Relaxed structures from a DFT study of a free-standing (100) film of 6 cation layers cut from monoclinic (P21/c) HfO2; with 2 HF taken up on each face per 27 Å² cell

They can include metastable forms, forms that only their symmetry keeps from distorting, and reference structures, such as a clean host or a free molecule. Many lattices were held, and may come from another functional. Learned potentials proposed many of the starting structures, and made any amorphous part.

A film (4 F, 4 H, 12 Hf and 24 O atoms), relaxed in r2SCAN+rVV10:
44
Lattice="5.1829 0 0 0 5.2489 0 0 0 29.7" pbc="T T F"
F 3.324 0.511 7.018
H 0.21 0.655 7.005
F 4.469 3.134 7.019
H 2.402 3.279 7.005
O 0.701 0.922 7.794
O 1.911 3.546 7.793
Hf 2.434 0.178 8.701
Hf 0.178 2.803 8.701
O 3.855 1.507 9.577
O 3.94 4.132 9.577
O 1.368 1.562 10.073
O 1.245 4.186 10.073
Hf 4.993 0.263 10.948
Hf 2.803 2.888 10.948
O 4.386 2.054 11.962
O 3.411 4.678 11.962
O 0.822 0.198 12.715
O 1.79 2.822 12.715
Hf 0.22 1.989 13.73
Hf 2.392 4.613 13.73
O 3.852 0.661 14.584
O 3.943 3.286 14.584
O 1.352 0.765 15.117
O 1.261 3.39 15.117
Hf 2.812 2.063 15.971
Hf 4.983 4.687 15.971
O 4.382 1.23 16.985
O 3.413 3.854 16.986
O 1.794 1.997 17.739
O 0.817 4.621 17.739
Hf 0.21 1.164 18.753
Hf 2.401 3.788 18.753
O 3.958 2.49 19.627
O 3.836 5.114 19.627
O 1.263 2.544 20.124
O 1.349 5.169 20.124
Hf 2.769 1.249 21
Hf 5.025 3.874 21
O 4.502 0.506 21.907
O 3.292 3.131 21.906
H 4.993 0.773 22.695
F 1.878 0.92 22.682
H 2.801 3.398 22.695
F 0.733 3.544 22.682
